Relaxed surfaces of SbK5Cs2Te2 (I4/mmm)

Miller indices refer to the conventional cell with roughly a = 5.6 Å, c = 25.9 Å. A slab's termination, or an adsorbate's site, needn't be the most stable one. Unless it was free, the lattice is the bulk crystal's, which may come from another functional.

A (001) slab (2 Cs, 5 K, 1 Sb and 2 Te atoms), relaxed in r2SCAN+rVV10:
10
Lattice="5.5147 0 0 0 5.5147 0 0 0 26.9673" pbc="T T F"
Cs 0 0 7.971
Te 2.757 2.757 9.068
K 2.757 0 11.15
K 0 2.757 11.15
Sb 0 0 13.484
K 2.757 2.757 13.484
K 2.757 0 15.818
K 0 2.757 15.818
Te 2.757 2.757 17.9
Cs 0 0 18.996

A (103) slab (12 Cs, 30 K, 6 Sb and 12 Te atoms), relaxed in r2SCAN+rVV10:
60
Lattice="11.0293 0 0 -2.7573 15.5871 0 0 0 30.4021" pbc="T T F"
K 0.008 11.004 8.404
Cs -0.001 1.478 8.752
Cs 5.525 1.56 8.827
K 5.509 8.074 8.916
K 0.033 7.46 8.995
K 3.06 12.942 9.001
K 7.982 12.924 9.017
Te 0.008 14.568 9.649
Te 5.522 14.908 10.242
Sb 2.645 9.692 10.349
Sb 8.399 9.675 10.345
Te 0.033 4.504 10.725
Te 5.503 4.694 10.65
K 8.299 6.278 11.426
K 5.521 11.532 11.379
K 2.748 6.302 11.48
K 0.003 11.758 11.653
Cs 2.772 2.152 12.361
Cs 8.264 2.364 12.508
K 5.539 8.046 12.672
K -0.003 8.141 12.671
Cs 2.839 14.184 13.205
Cs 8.193 14.246 13.238
K 2.755 10.156 13.935
K 8.289 10.163 13.924
K 5.497 4.841 14.078
K 0.016 4.854 14.114
Te 5.517 11.933 14.918
Te 0.014 11.979 15.043
Sb 2.757 6.807 15.201
Sb 8.272 6.807 15.201
Te 5.5 1.636 15.36
Te -0.003 1.681 15.484
K 0.018 8.774 16.324
K 5.499 8.76 16.288
K 2.76 3.459 16.467
K 8.255 3.451 16.478
Cs -0.082 15.017 17.197
Cs 5.593 14.956 17.164
K 5.517 5.474 17.731
K -0.025 5.568 17.73
Cs 8.28 11.251 17.894
Cs 2.743 11.462 18.041
K 5.511 1.856 18.75
K 2.766 7.313 18.922
K -0.006 2.083 19.023
K 8.245 7.337 18.976
Te 5.482 9.111 19.677
Te 0.012 8.921 19.752
Sb 2.87 3.922 20.053
Sb 8.145 3.939 20.058
Te 8.265 14.294 20.16
Te 2.749 14.634 20.753
K 2.455 0.673 21.401
K 8.562 0.691 21.385
K 5.482 6.155 21.407
K 0.005 5.54 21.486
Cs -0.01 12.055 21.576
Cs 5.516 12.137 21.65
K 5.507 2.61 21.998

A (105) slab (12 Cs, 30 K, 6 Sb and 12 Te atoms), relaxed in r2SCAN+rVV10 with the first 22 atoms held:
60
Lattice="11.0293 0 0 -2.7573 19.0946 0 0 0 27.8264" pbc="T T F"
K 0 5.159 12.005
K 5.515 5.159 12.005
K 0 1.612 12.29
K 5.515 1.612 12.29
Te 2.757 17.343 12.765
Te 8.272 17.343 12.765
K 2.757 6.714 13.629
K 8.272 6.714 13.629
Sb 2.757 3.168 13.913
Sb 8.272 3.168 13.913
Cs 2.757 10.812 13.92
Cs 8.272 10.812 13.92
Cs 0 14.618 13.907
Cs 5.515 14.618 13.907
K 0 18.716 14.197
K 5.515 18.716 14.197
Te 0 8.087 15.062
Te 5.515 8.087 15.062
K 0 4.724 15.537
K 5.515 4.724 15.537
K 0 1.177 15.821
K 5.515 1.177 15.821
K -0.002 5.4 8.096
K 5.51 6.001 8.235
K -0.007 8.931 8.426
Te -0.001 2.186 9.004
Te 5.513 2.446 9.027
K 3.031 10.672 9.464
K 7.99 10.683 9.492
Cs 0.064 18.989 9.799
Cs 5.448 18.992 9.804
Sb 2.635 7.295 10.062
Sb 8.385 7.292 10.051
K 2.73 3.786 10.194
K 8.297 3.788 10.192
Cs 2.748 14.692 10.218
Cs 8.264 14.697 10.236
Te 0.003 12.151 10.675
Te 5.494 12.274 11.134
K 5.515 8.755 11.495
K -0.012 8.869 11.769
K 2.769 16.561 16.057
K 8.272 16.675 16.332
Te 8.293 13.157 16.692
Te 2.755 13.279 17.151
K 2.785 2.55 17.632
K 8.247 2.548 17.635
Cs 0.009 10.739 17.608
Cs 5.523 10.733 17.59
Sb 0.122 18.136 17.765
Sb 5.402 18.138 17.776
Cs 2.693 6.442 18.028
Cs 8.339 6.438 18.023
K 5.797 14.748 18.334
K -0.274 14.758 18.362
Te 0.001 3.889 18.8
Te 5.516 4.15 18.823
K 2.764 16.499 19.401
K 0.005 0.335 19.591
K 5.517 0.936 19.73

A (107) slab (16 Cs, 40 K, 8 Sb and 16 Te atoms), relaxed in r2SCAN+rVV10 with the first 34 atoms held:
80
Lattice="11.0293 0 0 -2.7573 23.3896 0 0 0 28.8393" pbc="T T F"
Te 0 9.622 12.484
Te 5.515 9.622 12.484
Cs 0 2.99 12.558
Cs 5.515 2.99 12.558
K 0 13.018 12.564
K 5.515 13.018 12.564
K 0 16.563 12.862
K 5.515 16.563 12.862
Te 2.757 0.115 13.24
Te 8.272 0.115 13.24
Cs 2.757 6.747 13.166
Cs 8.272 6.747 13.166
K 0 20.109 13.16
K 5.515 20.109 13.16
K 2.757 10.743 14.122
K 8.272 10.743 14.122
Sb 2.757 14.288 14.42
Sb 8.272 14.288 14.42
K 2.757 17.834 14.718
K 8.272 17.834 14.718
Te 0 5.071 15.599
Te 5.515 5.071 15.599
K 0 8.467 15.679
K 5.515 8.467 15.679
Cs 2.757 21.829 15.673
Cs 8.272 21.829 15.673
K 0 12.013 15.977
K 5.515 12.013 15.977
Cs 2.757 2.197 16.281
Cs 8.272 2.197 16.281
K 0 15.558 16.275
K 5.515 15.558 16.275
Te 0 18.954 16.355
Te 5.515 18.954 16.355
K -0.109 3.462 7.897
K 5.507 3.831 7.951
Sb 10.728 0.121 8.35
K -1.347 20.653 8.494
K 5.501 17.316 9.079
K 0.214 17.485 9.267
Te 5.521 13.976 9.377
Te 0.04 14.092 9.413
K 5.804 20.837 9.391
Cs 0.013 7.279 9.631
Cs 5.432 7.475 9.592
Te 2.798 4.725 9.799
Te 8.155 4.898 9.782
Cs 2.736 11.531 9.786
Cs 8.324 11.54 9.804
K 2.482 1.275 9.89
K 8.302 1.504 10.081
K 8.277 15.323 10.803
K 2.804 15.293 10.884
Sb 2.873 18.835 11.223
Sb 8.265 18.786 11.213
K 2.67 22.206 11.529
K 8.296 22.301 11.62
K 2.733 6.275 17.219
K 8.36 6.37 17.311
Sb 8.157 9.741 17.617
Sb 2.764 9.791 17.626
K 2.752 13.253 18.037
K 8.226 13.284 17.955
K 5.485 3.682 18.758
K 0.275 3.911 18.949
Te -0.04 0.462 19.04
Cs 2.706 17.036 19.036
Te 5.631 0.289 19.057
Cs 8.294 17.045 19.053
Cs 5.598 21.101 19.247
Cs -0.013 21.297 19.208
K 5.225 7.739 19.448
Te -0.04 14.484 19.427
Te 5.508 14.601 19.462
K -0.214 11.091 19.573
K 5.528 11.26 19.76
K 1.347 7.923 20.345
Sb 3.058 5.065 20.489
K 8.28 1.356 20.889
K 2.866 1.725 20.942

A (001) slab (4 Cs, 10 K, 2 Sb and 4 Te atoms), relaxed in r2SCAN+rVV10 with the first 12 atoms held:
20
Lattice="5.5147 0 0 0 5.5147 0 0 0 40.1784" pbc="T T F"
Sb 0 0 13.484
K 2.757 2.757 13.484
K 2.757 0 15.732
K 0 2.757 15.732
Te 2.757 2.757 17.717
Cs 0 0 18.777
Cs 2.757 2.757 21.401
Te 0 0 22.462
K 2.757 0 24.446
K 0 2.757 24.446
K 0 0 26.695
Sb 2.757 2.757 26.695
Cs 0 0 7.971
Te 2.757 2.757 9.068
K 2.757 0 11.15
K 0 2.757 11.15
K 2.757 0 29.029
K 0 2.757 29.029
Te 0 0 31.111
Cs 2.757 2.757 32.207
